Relaxed structures: AuBa on amorphous HfSiO4

The learned potential PET-MAD made the oxide and the electrode by melting and quenching. DFT then relaxed the atoms toward forces of 0.1 eV/Å.

A periodic stack of oxide and electrode (Au15Ba15Hf19O76Si19), relaxed in r2SCAN:
144
Lattice="10.5 0 0 0 10.5 0 0 0 25.8047" pbc="T T T"
O 0.009 3.124 0.076
O 1.064 0.683 0.404
O 7.831 7.308 0.445
Si 10.225 1.596 0.547
O 6.816 2.417 0.529
O 2.708 9.249 0.547
O 5.793 9.323 0.673
Hf 9.958 8.135 1.122
O 3.867 6.729 1.257
Si 7.013 8.476 1.317
Hf 5.768 0.907 1.353
O 0.272 6.376 1.489
O 8.355 9.385 1.515
O 5.843 5.073 1.655
O 3.748 1.005 1.766
O 8.791 4.626 1.936
O 9.619 1.611 2.025
O 3.325 4.228 2.232
Si 4.331 5.518 2.178
Hf 2.093 10.193 2.15
Hf 7.05 3.722 2.323
O 0.183 9.47 2.461
Si 9.846 5.641 2.588
O 6.998 0.534 2.811
O 5.487 2.491 2.796
O 6.601 7.864 2.762
Hf 3.586 2.504 3.139
O 9.031 7.027 3.081
Hf 8.91 0.158 3.226
O 2.982 8.96 3.4
O 1.939 1.146 3.714
O 4.485 5.929 3.735
O 0.153 5.106 3.87
Si 7.765 7.684 3.9
O 7.105 4.227 4.272
O 8.223 9.109 4.468
O 9.002 1.237 4.94
Si 2.817 8.589 4.96
O 3.789 2.006 5.115
O 7.275 6.749 5.092
O 1.438 7.765 5.189
Si 2.487 1.05 5.303
Si 4.137 6.049 5.302
Si 6.888 5.224 5.516
Hf 0.87 5.904 5.508
O 4.026 7.666 5.579
O 2.744 5.323 5.696
O 2.869 10.028 5.747
O 5.367 5.331 6.08
Ba 6.807 0.101 6.287
O 1.36 1.592 6.308
Hf 10.008 2.18 6.34
O 10.41 4.199 6.709
O 9.907 6.616 6.748
O 7.839 4.83 6.768
Si 9.281 5.24 7.399
Au 8.767 1.659 8.61
Ba 10.249 8.19 8.934
O 9.341 5.359 8.978
Au 7.466 10.092 9.693
Ba 0.773 3.76 9.915
Ba 4.996 1.598 10.508
Au 2.325 6.765 10.67
Au 4.212 4.718 10.985
Ba 7.634 4.799 10.991
Ba 5.312 8.036 11.075
Au 8.701 8.577 11.672
Au 10.388 6.371 12.005
Ba 1.718 9.392 12.607
Ba 8.432 1.119 13.059
Au 5.47 2.935 13.413
Au 4.932 10.486 13.427
Au 9.649 4.214 13.632
Au 5.655 5.746 13.586
Ba 2.405 4.966 13.664
Ba 8.837 7.46 14.713
Au 0.256 10.408 15.223
Au 1.575 7.944 15.594
Au 6.491 0.684 15.774
Au 10.442 2.642 15.822
Ba 4.898 7.946 15.793
Ba 3.269 1.433 16.099
Ba 7.17 3.956 16.092
Au 4.085 4.684 16.677
O 7.29 7.299 16.896
Ba 1.045 5.247 17.421
Ba 9.155 0.325 17.896
Si 7.081 7.553 18.453
O 7.009 9.169 18.838
O 5.709 6.869 19.002
O 8.393 6.993 19.295
O 4.425 0.397 19.413
Hf 4.579 5.319 19.534
O 0.097 8.653 19.573
O 5.837 3.797 19.689
O 2.471 5.363 19.725
Si 9.663 7.466 20.139
O 6.976 1.417 20.298
Hf 6.104 10.193 20.268
O 0.04 6.138 20.426
O 9.901 0.814 20.597
Si 3.53 0.877 20.666
O 2.207 10.489 20.7
Si 6.745 2.998 20.753
O 8.281 3.576 20.775
Si 1.303 5.181 20.821
O 0.754 3.622 20.854
O 3.214 2.414 20.989
Hf 0.528 9.757 21.265
O 4.658 5.699 21.472
O 9.237 8.274 21.544
Hf 9.669 2.484 21.565
O 6.658 8.89 21.701
O 4.612 0.372 21.888
O 6.179 3.053 22.272
O 1.8 5.366 22.351
Si 7.904 8.361 22.543
Hf 2.188 3.002 22.612
O 1.384 8.533 22.684
O 8.338 1.602 23.057
O 0.059 0.172 23.209
O 7.908 6.876 23.164
O 0.174 3.166 23.335
Hf 4.53 5.371 23.376
Si 4.232 0.475 23.506
O 2.709 1.135 23.538
O 3.571 3.689 23.687
O 8.241 9.479 23.688
Si 9.076 0.354 23.836
Hf 1.288 6.944 23.887
O 3.87 9.508 24.059
Hf 6.783 2.677 24.167
O 5.384 1.173 24.407
O 3.112 6.348 24.376
O 8.415 4.066 24.489
O 6.003 4.48 24.491
O 5.602 6.929 24.511
Si 10.051 4.021 24.616
O 10.463 5.559 24.618
Hf 1.743 9.783 24.557
Hf 7.339 5.995 24.795
O 0.218 8.404 25.131
O 9.118 0.867 25.361
Hf 3.954 7.878 25.456

A periodic stack of oxide and electrode (Au15Ba15Hf19O76Si19), relaxed in r2SCAN:
144
Lattice="10.5 0 0 0 10.5 0 0 0 26.3156" pbc="T T T"
O 1.636 4.758 0.055
O 2.279 10.289 0.117
O 4.148 5.003 0.155
O 4.856 0.601 0.296
O 8.626 0.893 0.321
O 1.382 7.407 0.444
Hf 5.368 9.126 0.619
O 3.175 2.5 0.768
Si 2.895 4.118 0.812
O 7.187 8.545 0.815
Hf 0.966 9.257 1.095
O 9.81 3.011 1.314
Hf 8.324 7.17 1.548
Si 9.475 1.458 1.581
O 9.228 5.294 1.806
Hf 4.774 1.86 1.947
O 0.295 0.611 2.004
O 5.672 3.57 2.042
O 6.731 6.158 2.284
O 4.595 8.521 2.309
O 6.25 0.561 2.431
O 2.799 4.386 2.416
O 9.746 8.516 2.438
O 8.604 1.579 3.008
Si 6.288 4.774 2.984
O 2.348 9.636 3.014
Hf 9.488 3.99 3.316
Si 7.323 0.693 3.615
O 3.602 1.641 3.567
Si 3.73 8.888 3.587
O 0.941 2.8 3.679
O 7.556 4.089 3.709
Si 1.813 4.229 3.675
O 0.627 5.324 3.702
Hf 1.535 0.787 3.893
Si 9.448 9.043 3.966
O 7.945 9.73 4.022
O 5.179 5.103 4.145
O 3.211 7.549 4.381
O 4.643 9.782 4.588
O 0.007 10.099 4.585
O 9.226 7.685 4.809
O 6.607 1.317 4.925
O 2.725 4.277 4.993
Hf 4.609 1.228 5.379
O 9.493 4.38 5.369
Si 4.269 4.603 5.378
O 2.465 0.467 5.666
Hf 10.132 6.19 5.757
Si 3.031 7.161 5.948
O 4.835 3.235 6.026
Ba 6.488 8.314 6.182
O 4.115 5.959 6.328
O 1.546 6.664 6.315
O 3.491 8.471 6.802
Ba 7.606 3.701 7.022
O 4.444 0.396 7.192
Si 2.968 10.07 7.154
Ba 10.292 10.265 7.858
Au 8.889 6.752 8.05
Ba 1.415 5.49 8.926
Au 7.515 8.975 9.114
Au 10.395 2.717 9.207
Ba 3.521 1.573 9.755
Au 8.684 4.833 10.192
Au 5.972 4.079 10.432
Ba 5.083 7.42 10.822
Ba 7.732 1.391 10.907
Au 0.481 0.691 11.107
Ba 9.677 8.028 11.255
Au 3.372 4.473 11.419
Au 1.99 6.716 12.22
Au 4.936 0.05 12.323
Au 7.478 5.939 12.538
Au 2.838 1.998 12.803
Ba 0.14 4.002 12.868
Au 9.584 0.881 13.56
Ba 2.007 9.532 13.791
Ba 5.412 3.772 13.906
Au 10.14 7.022 14.253
Ba 7.037 8.912 14.308
Au 8.252 4.99 15.149
Au 9.793 9.601 15.656
Ba 9.101 2.113 16.679
Ba 9.249 7.097 17.487
O 10.42 1.082 19.195
O 10.346 8.805 19.208
O 9.871 3.631 19.617
Ba 5.949 0.342 19.669
Si 9.878 10.189 19.93
O 9.548 6.229 19.978
O 1.893 2.655 20.068
Si 0.278 2.375 20.155
O 4.658 2.796 20.212
O 7.4 4.589 20.216
O 8.297 10.344 20.283
Si 8.993 4.788 20.45
Si 3.262 2.255 20.868
O 3.397 0.615 20.955
Hf 0.034 7.765 21.011
Hf 5.64 4.344 21.142
O 4.291 5.744 21.226
O 0.029 9.949 21.426
O 2.164 8.304 21.485
O 10.312 2.007 21.635
O 9.296 4.612 22.045
O 1.003 6.016 21.998
Hf 8.453 9.355 22.247
O 6.566 0.094 22.302
O 3.288 2.866 22.352
Hf 2.953 6.648 22.381
Hf 3.044 9.83 22.435
O 7.051 7.893 22.5
Si 0.134 4.951 22.88
O 4.37 8.197 22.885
O 1.108 3.677 23.019
O 6.079 4.034 22.96
O 9.829 8.044 23.092
Hf 0.338 1.65 23.481
O 1.803 0.225 23.627
Si 5.867 7.858 23.576
Si 6.043 0.187 23.804
O 4.412 0.369 23.812
Si 2.78 3.512 23.793
O 9.219 0.365 23.892
O 3.103 5.149 23.87
O 1.933 7.427 24.158
O 5.716 6.453 24.346
O 10.253 5.423 24.379
O 6.167 9.197 24.575
O 6.891 1.272 24.698
O 1.847 2.453 24.747
O 4.183 3.038 24.677
O 9.435 2.623 24.84
Hf 5.666 4.518 24.851
Hf 10.464 7.588 24.892
Si 8.486 1.282 25.051
Hf 3.239 1.103 25.394
Hf 2.844 6.543 25.733
O 7.425 4.274 25.755
O 10.205 9.221 25.943
O 4.172 7.93 25.991
Hf 9.334 4.54 26.135
O 9.018 6.647 26.068

A periodic stack of oxide and electrode (Au15Ba15Hf19O76Si19), relaxed in r2SCAN:
144
Lattice="10.5 0 0 0 10.5 0 0 0 25.4162" pbc="T T T"
O 6.043 2.666 0.094
O 5.781 9.9 0.18
Hf 1.146 2.385 0.413
O 3.429 5.784 0.471
O 9.732 2.344 0.555
Hf 10.482 6.946 0.8
Si 2.336 9.525 0.966
O 8.229 10.264 1.113
O 1.459 8.212 1.172
O 5.465 7.612 1.457
O 1.432 0.317 1.583
Si 5.257 9.218 1.571
O 8.933 7.664 1.657
O 3.695 9.506 1.855
O 2.26 2.961 2.028
O 7.702 3.295 2.041
O 0.434 5.503 2.101
Hf 4.396 6.153 2.089
O 4.844 4.003 2.2
Si 3.611 2.965 2.835
Si 6.41 3.899 2.779
Hf 8.335 9.174 2.815
O 6.163 9.719 2.811
O 4.424 1.618 3.091
O 6.491 5.535 3.11
Si 0.771 0.291 3.159
O 10.193 9.624 3.311
O 0.028 1.706 3.392
O 3.251 6.848 3.51
Si 0.095 5.537 3.659
Hf 8.713 2.369 3.774
O 8.995 5.334 3.884
O 7.845 0.632 3.969
O 1.985 0.091 4.211
O 6.473 3.047 4.161
O 3.361 3.772 4.233
O 7.747 7.715 4.23
Hf 5.771 0.764 4.264
Si 7.604 6.134 4.255
O 0.692 6.901 4.341
O 0.768 4.309 4.513
Si 2.256 7.058 4.773
O 4.49 9.931 4.932
Si 2.207 4.217 5.271
Si 2.948 9.972 5.373
O 2.476 8.407 5.627
O 8.637 2.823 5.667
O 7.142 5.52 5.683
O 2.544 5.764 5.774
O 5.754 1.59 6.202
Hf 6.773 3.585 6.363
O 2.186 3.222 6.528
O 2.852 0.381 6.72
O 4.853 3.955 6.789
Hf 3.952 2.156 7.045
Ba 10.405 2.306 7.691
Ba 8.144 7.171 7.784
Ba 3.749 5.697 8.263
Au 7.834 3.922 8.859
Au 9.78 9.867 9.355
Ba 2.6 9.922 9.548
Au 3.799 2.454 9.716
Ba 6.855 0.8 9.793
Au 5.7 8.01 9.827
Au 1.366 2.593 11.061
Au 8.298 8.197 11.086
Au 9.05 3.126 11.246
Ba 6.089 5.029 11.451
Ba 0.56 5.811 11.505
Au 3.544 7.21 11.466
Ba 10.157 0.332 12.813
Au 7.099 1.608 12.947
Au 2.76 9.506 12.903
Ba 3.832 2.072 13.309
Ba 6.059 8.761 13.492
Au 9.327 7.518 13.626
Au 3.046 5.342 13.739
Au 0.945 3.434 13.953
Ba 8.512 4.309 14.658
Au 5.55 5.786 14.752
Ba 1.661 7.676 15.462
Au 5.701 3.468 16.284
Ba 2.414 3.642 17.045
O 2.143 6.169 17.565
Ba 5.848 6.2 18.233
O 0.87 8.252 18.567
Si 1.304 6.671 18.835
Ba 7.525 2.159 18.862
O 10.434 5.824 19.089
O 9.203 9.724 19.334
O 6.568 9.786 19.304
O 3.875 0.169 19.432
O 1.258 0.094 19.614
O 7.952 7.333 19.586
Si 0.268 9.306 19.674
O 2.442 2.521 19.832
Si 7.891 8.911 19.927
O 4.711 8.114 20.002
Si 5.063 9.703 20.027
Si 2.572 0.922 20.126
O 7.204 4.688 20.122
O 2.174 6.558 20.256
O 9.525 3.53 20.534
Hf 9.027 5.543 20.503
O 4.149 4.921 20.728
O 5.82 2.302 20.807
Hf 2.199 4.422 20.865
O 0.152 8.525 21.086
O 8.336 1.366 21.346
O 7.655 9.044 21.538
O 5.21 10.235 21.548
Hf 5.891 4.109 21.62
Hf 4.168 6.982 21.627
O 0.358 1.606 21.704
Si 9.475 2.441 21.73
O 2.686 0.735 21.817
O 0.419 5.385 21.775
O 5.965 6.166 22.107
O 2.767 8.482 22.177
Hf 6.609 1.142 22.29
Hf 1.099 7.286 22.304
O 8.674 6.364 22.39
O 2.238 3.271 22.535
Si 1.642 1.755 22.653
O 2.758 5.936 22.739
Hf 7.169 7.668 22.852
O 5.123 8.219 23.135
O 9.373 3.07 23.236
Hf 3.893 9.818 23.228
O 4.756 3.981 23.463
O 4.82 1.189 23.596
Hf 9.812 5.109 23.757
O 7.594 0.77 24.147
O 1.382 1.315 24.147
O 0.335 7.051 24.136
Hf 2.932 4.669 24.338
Si 4.876 2.608 24.419
O 7.757 8.622 24.447
O 1.023 4.218 24.801
O 8.188 4.773 24.812
O 2.821 9.697 24.863
Hf 8.005 2.825 25.035
O 3.401 2.833 25.127
Si 7.397 10.017 25.192

A periodic stack of oxide and electrode (Au15Ba15Hf19O76Si19), relaxed in r2SCAN:
144
Lattice="10.5 0 0 0 10.5 0 0 0 25.7732" pbc="T T T"
O 3.449 3.369 0.017
O 9.095 2.063 0.165
Si 0.157 1.701 0.325
O 0.275 0.079 0.477
Hf 4.526 1.729 0.458
O 9.265 6.357 0.499
O 3.408 10.252 0.572
O 6.441 1.986 0.764
O 1.419 4.873 0.925
Si 7.903 2.515 1.173
O 7.935 4.096 1.32
Hf 0.485 6.587 1.28
O 6.702 7.205 1.288
O 9.608 8.575 1.506
O 0.772 2.289 1.713
O 1.599 8.662 1.765
Si 0.249 9.659 1.81
Si 3.119 9.379 1.946
O 3.569 5.454 1.95
O 4.219 8.25 2.083
O 3.739 1.989 2.189
Hf 2.492 3.485 2.171
Hf 8.092 5.82 2.25
O 8.334 1.701 2.621
O 6.543 10.073 2.655
O 10.037 5.92 2.97
O 0.175 10.464 3.191
Hf 5.77 8.256 3.346
O 3.01 10.28 3.261
Si 7.226 0.752 3.489
Si 3.686 5.693 3.589
Hf 10.352 2.069 3.82
O 1.255 3.667 3.824
O 7.414 4.742 3.801
O 7.698 7.455 3.778
O 3.7 4.088 3.975
O 4.963 6.513 4.046
O 2.23 6.265 4.131
O 6.293 1.832 4.212
O 8.162 0.047 4.661
Hf 0.526 5.365 4.823
O 4.847 9.223 4.812
Si 3.532 10.177 4.825
O 9.494 3.626 5.028
O 10.068 8.124 5.025
Si 8.073 4.454 5.214
Si 8.578 7.542 5.166
Hf 0.281 10.189 5.341
O 3.928 1.158 5.383
Hf 2.718 3.021 5.487
O 1.153 1.657 5.55
O 2.255 9.539 5.613
O 8.777 5.947 5.674
Hf 5.769 2.145 6.079
O 7.704 8.485 6.215
Si 7.914 10.131 6.248
O 7.161 3.703 6.312
O 1.575 4.462 6.346
O 4.291 3.292 6.684
O 6.69 0.478 6.865
O 9.406 10.399 6.879
Ba 2.431 7.232 7.241
Ba 10.467 2.674 7.896
Ba 7.12 4.81 9.421
Au 2.107 10.196 9.415
Au 0.045 5.709 9.636
Ba 9.64 9.038 9.609
Au 8.105 1.64 9.982
Ba 5.399 10.065 10.043
Au 2.112 7.438 10.589
Au 0.389 1.49 10.917
Ba 2.803 4.013 11.322
Au 7.412 7.416 11.278
Au 5.775 2.602 11.598
Au 7.168 4.797 12.769
Au 8.999 9.099 12.946
Ba 1.891 9.889 12.95
Au 5.09 0.26 13.071
Ba 10.23 6.115 13.093
Ba 8.578 1.77 13.232
Ba 5.296 7.439 13.883
Au 2.737 5.044 14.467
Ba 5.212 2.986 14.959
Au 7.747 5.606 15.421
Au 2.035 7.611 15.401
Au 6.242 10.218 15.53
Ba 9.031 8.714 16.221
Au 5.511 6.063 17.06
Ba 2.778 4.379 17.986
Ba 3.895 8.809 17.971
O 10.171 7.882 18.641
Ba 8.179 5.339 18.806
Si 1.088 6.907 19.03
O 8.176 9.425 19.239
O 6.41 0.905 19.304
O 4.315 2.598 19.364
O 0.333 5.524 19.763
Si 9.507 8.719 19.897
Si 5.739 2.208 20.012
O 1.661 2.952 20.093
Si 6.971 10.107 20.097
O 6.865 3.374 20.228
O 5.733 9.009 20.172
O 2.952 0.051 20.315
O 1.7 7.855 20.273
O 10.404 9.881 20.551
Hf 3.09 1.951 20.976
O 2.916 5.124 21
O 9.139 7.57 20.953
Hf 1.03 4.439 21.337
Hf 1.658 9.518 21.339
O 4.334 7.191 21.462
O 5.238 1.899 21.571
Si 5.505 8.28 21.632
O 7.391 10.456 21.607
Si 3.947 5.729 22.05
O 6.827 7.587 22.133
Hf 6.813 3.729 22.245
O 8.277 5.013 22.261
O 0.004 3.051 22.448
O 5.211 4.837 22.439
O 1.649 0.788 22.51
O 2.488 3.109 22.682
O 0.625 6.153 22.748
Hf 8.582 6.909 22.713
O 4.978 9.422 22.684
Si 1.184 2.224 23.174
O 2.197 8.49 23.196
Hf 6.525 0.475 23.357
O 7.126 2.32 23.538
O 3.127 6.004 23.503
Si 1.708 6.956 23.621
O 9.621 8.107 24.004
O 4.702 0.723 24.395
Hf 3.805 9.416 24.416
O 7.273 7.011 24.606
O 7.452 9.917 24.74
O 0.991 2.091 24.777
O 4.808 7.949 25.172
O 1.714 6.927 25.256
O 5.257 5.456 25.537
Hf 8.49 8.408 25.508
Si 5.981 6.872 25.591
Hf 3.273 5.335 25.67

A periodic stack of oxide and electrode (Au15Ba15Hf19O76Si19), relaxed in r2SCAN:
144
Lattice="10.5 0 0 0 10.5 0 0 0 26.6016" pbc="T T T"
O 10.047 2.84 0.29
O 3.9 7.926 0.268
O 9.058 10.29 0.803
O 6.861 4.462 0.917
Si 5.543 3.515 0.986
O 4.314 4.574 1.238
Hf 0.385 4.672 1.365
O 9.153 5.651 1.438
O 2.294 5.818 1.49
O 7.195 7.173 1.535
Si 1.221 9.426 1.478
Si 4.12 8.608 1.792
Hf 7.473 9.16 1.776
O 2.797 9.546 1.919
Hf 9.694 1.692 1.978
O 0.432 8.127 1.968
O 5.507 9.412 2.01
O 1.956 3.39 2.076
O 0.719 0.314 2.223
O 5.566 2.471 2.209
Si 3.017 4.572 2.261
O 7.832 1.182 2.616
Hf 7.542 5.455 2.906
O 3.982 7.471 2.915
Si 6.689 2.108 3.345
O 0.632 5.586 3.336
O 8.561 8.645 3.417
Hf 10.217 7.431 3.726
O 7.292 3.562 3.79
O 3.544 4.756 3.801
O 10.377 1.942 3.976
Hf 1.383 0.568 4.199
Hf 10.278 3.99 4.339
O 8.9 5.764 4.283
O 6.184 6.141 4.296
O 1.36 8.911 4.32
O 6.055 1.23 4.543
O 3.12 1.159 4.63
Hf 4.429 6.824 4.678
O 1.533 3.763 5.395
Si 3.041 4.311 5.364
O 10.163 7.914 5.817
O 4.683 8.362 5.891
Si 0.941 8.907 5.931
Ba 7.748 9.524 5.87
O 0.594 0.006 6.043
Hf 4.646 1.409 5.987
O 4.139 3.329 6.021
O 3.316 5.765 6.044
Ba 7.137 4.522 6.5
O 2.153 8.429 6.881
O 3.821 0.001 7.102
Si 3.743 8.891 7.177
Ba 0.204 2.131 7.676
Au 6.84 1.63 7.804
O 4.188 8.185 8.526
Ba 3.306 5.775 9.036
Au 8.45 10.213 9.034
Au 8.437 3.459 9.546
Ba 9.5 7.047 9.645
Au 6.567 5.561 9.844
Au 2.372 2.642 10.14
Ba 5.719 8.737 10.545
Ba 5.547 2.564 10.723
Au 0.272 4.358 10.768
Ba 10.144 0.981 11.54
Au 3.152 0.331 11.558
Au 4.827 5.808 12.116
Au 9.582 8.354 12.588
Ba 2.237 3.707 13.394
Ba 8.285 5.189 13.357
Ba 2.477 8.117 13.391
Au 5.957 7.561 13.979
Au 9.784 2.37 14.688
Au 10.255 7.123 15.109
Ba 8.233 9.807 15.2
Au 2.186 5.874 15.732
Au 7.638 3.334 16.304
Ba 5.248 5.669 16.701
Au 9.5 1.555 17.461
Ba 10.287 4.968 17.609
Ba 6.656 1.903 19.145
O 9.727 9.139 19.322
O 5.18 5.368 19.395
O 7.779 7.109 19.646
O 1.795 0.857 19.768
Hf 10.359 0.45 19.928
Si 9.144 7.886 20.132
O 3.744 2.686 20.189
O 10.238 6.673 20.208
Hf 3.625 4.64 20.442
O 9.063 1.877 20.594
O 7.591 4.043 20.589
Hf 6.674 5.79 20.684
Si 2.903 1.403 20.79
O 1.919 5.499 20.793
O 10.161 4.213 21.109
O 4.039 0.309 21.208
Si 8.858 3.285 21.339
Si 0.408 5.655 21.297
O 8.861 8.485 21.625
O 6.243 8.926 21.691
O 4.914 5.502 21.934
O 0.177 10.435 21.871
O 6.696 1.307 22.226
O 2.161 1.856 22.165
O 7.277 6.598 22.431
Si 7.498 8.181 22.397
Hf 5.314 10.395 22.606
O 3.23 4.015 22.763
O 0.253 6.137 22.814
O 8.42 3.113 22.901
Si 4.646 4.68 23.348
Si 2.23 2.861 23.419
Si 0.468 10.151 23.409
Si 6.874 2.335 23.532
O 5.909 3.678 23.463
O 2.066 10.136 23.798
O 0.748 3.252 23.859
O 7.529 8.891 23.908
O 10.398 8.718 24.027
O 5.376 1.279 24.183
O 4.93 9.044 24.34
O 10.057 0.622 24.453
O 3.046 2.392 24.733
Hf 0.191 6.658 24.687
O 4.228 5.332 24.75
O 7.715 2.091 24.919
Hf 9.545 2.986 24.889
O 2.152 7.39 24.946
Si 6.312 8.503 25.047
O 9.108 4.985 25.149
Si 4.347 1.676 25.391
O 6.414 6.948 25.382
Hf 2.882 9.318 25.382
Hf 9.125 9.586 25.547
O 9.233 7.545 25.891
O 1.148 5.326 25.96
O 3.848 0.375 26.159
O 5.168 2.758 26.242
Hf 3.052 6.093 26.179
O 7.051 9.367 26.22
Hf 7.887 6.049 26.439
O 1.148 9.541 26.459

A periodic stack of oxide and electrode (Au15Ba15Hf19O76Si19), relaxed in r2SCAN:
144
Lattice="10.5 0 0 0 10.5 0 0 0 26.0195" pbc="T T T"
O 6.925 5.183 0.078
Si 2.56 9.716 0.099
Si 6.598 3.601 0.21
Si 6.098 6.579 0.213
O 2.97 8.154 0.19
O 10.462 6.278 0.633
O 7.039 7.742 0.738
Si 10.056 10.282 0.678
O 6.349 0.066 0.766
O 3.597 0.162 0.917
Si 3.277 6.728 0.952
O 1.185 9.976 0.997
O 4.854 6.533 1.274
O 2.86 3.381 1.431
O 9.227 9.143 1.414
O 10.019 1.145 1.578
O 7.301 3.097 1.559
Si 5.002 0.249 1.723
O 10.474 3.69 1.681
Hf 7.374 9.141 2.084
O 2.369 6.59 2.281
Hf 0.271 5.439 2.447
O 5.085 1.545 2.618
Hf 8.947 2.765 2.575
O 5.16 9.424 2.666
Hf 1.139 0.776 2.908
Si 2.936 3.503 3.03
O 7.95 0.425 3.094
O 2.61 1.982 3.602
O 1.819 4.518 3.619
O 9.174 4.668 3.567
O 4.347 3.846 3.737
O 7.034 8.21 3.81
O 10.373 1.84 4.09
O 1.204 9.841 4.085
O 4.714 6.721 4.17
O 7.785 2.596 4.424
Hf 2.754 6.37 4.428
O 0.608 6.776 4.353
Si 7.641 0.95 4.579
Hf 4.578 1.666 4.579
Hf 4.923 8.749 4.644
O 6.185 0.456 5.068
O 7.168 5.884 5.12
O 3.691 10.459 5.146
Si 7.36 7.492 5.234
Hf 5.322 4.82 5.438
Hf 8.611 4.372 5.541
O 3.113 8.091 5.467
O 8.874 7.898 5.56
O 8.761 0.557 5.715
Si 10.079 1.53 5.708
Si 10.297 7.117 5.746
O 3.33 5.315 6.016
Hf 1.941 9.686 6.045
O 4.858 2.898 6.073
O 6.151 8.121 6.14
O 0.887 0.905 6.398
O 9.895 5.699 6.423
O 9.734 2.921 6.453
O 0.684 8.16 6.637
Ba 1.912 3.502 7.432
Ba 6.587 2.375 8.043
Ba 4.14 7.036 8.105
Ba 0.2 8.353 9.411
Au 4.296 3.935 9.615
Au 1.799 5.436 10.186
Au 7.491 0.38 10.608
Ba 4.17 0.363 10.806
Au 6.592 3.03 11.314
Au 3.438 7.606 11.359
Ba 6.815 6.576 11.52
Ba 9.985 2.463 11.621
Au 9.029 9.265 12.195
Au 1.453 9.503 12.289
Ba 3.737 4.202 12.694
Ba 0.343 6.582 13.173
Au 2.248 1.378 13.42
Au 8.102 4.356 13.469
Au 7.884 7.831 14.374
Au 0.857 3.606 14.496
Au 5.804 5.797 14.586
Ba 4.141 8.884 14.564
Ba 10.113 10.39 15.077
Au 1.319 7.839 16.285
Ba 9.175 5.575 16.554
Au 6.279 7.505 16.738
Ba 3.188 5.12 16.918
Au 3.7 8.131 17.863
O 9.158 4.259 19.07
O 9.851 1.305 19.33
Ba 1.34 9.723 19.368
Hf 0.308 3.044 19.477
O 8.816 6.899 19.557
O 2.052 1.896 19.651
Ba 6.354 8.466 19.741
Si 8.387 5.306 19.989
O 6.782 5.268 20.075
O 3.792 3.832 20.429
O 7.594 0.479 20.493
Si 9.099 1.097 20.772
Si 2.743 2.706 20.872
O 5.926 2.483 20.997
Si 9.558 7.088 21.039
O 0.617 7.445 21.018
Hf 5.502 4.405 21.337
O 1.374 3.585 21.363
Si 6.436 1.076 21.501
O 8.986 2.579 21.465
O 9.185 5.52 21.454
O 5.298 10.425 21.608
O 9.911 0.048 21.686
O 8.683 8.145 21.899
O 3.145 1.768 22.147
O 1.91 9.634 22.178
O 4.38 5.705 22.522
O 6.338 7.455 22.471
Hf 1.892 7.527 22.608
O 6.847 4.322 22.836
O 7.227 1.33 22.938
Hf 3.695 10.443 22.867
O 3.828 8.177 23.128
Si 7.727 7.931 23.22
Hf 8.294 3.211 23.282
Si 4.975 7 23.26
Hf 1.188 3.603 23.43
Hf 0.365 10.368 23.441
O 1.36 5.767 23.485
O 0.325 1.845 23.553
O 0.466 8.144 23.888
O 7.421 9.295 23.996
O 9.855 4.309 24.123
O 8.418 6.852 24.178
O 4.938 0.376 24.359
O 2.268 10.252 24.626
Hf 10.231 6.318 24.731
Hf 6.773 0.47 24.763
O 2.604 3.27 24.766
O 5.404 6.878 24.798
O 7.304 2.603 25.094
O 9.697 10.461 25.158
O 2.998 5.495 25.94
O 4.98 3.501 26.006
Si 3.397 3.906 26.005
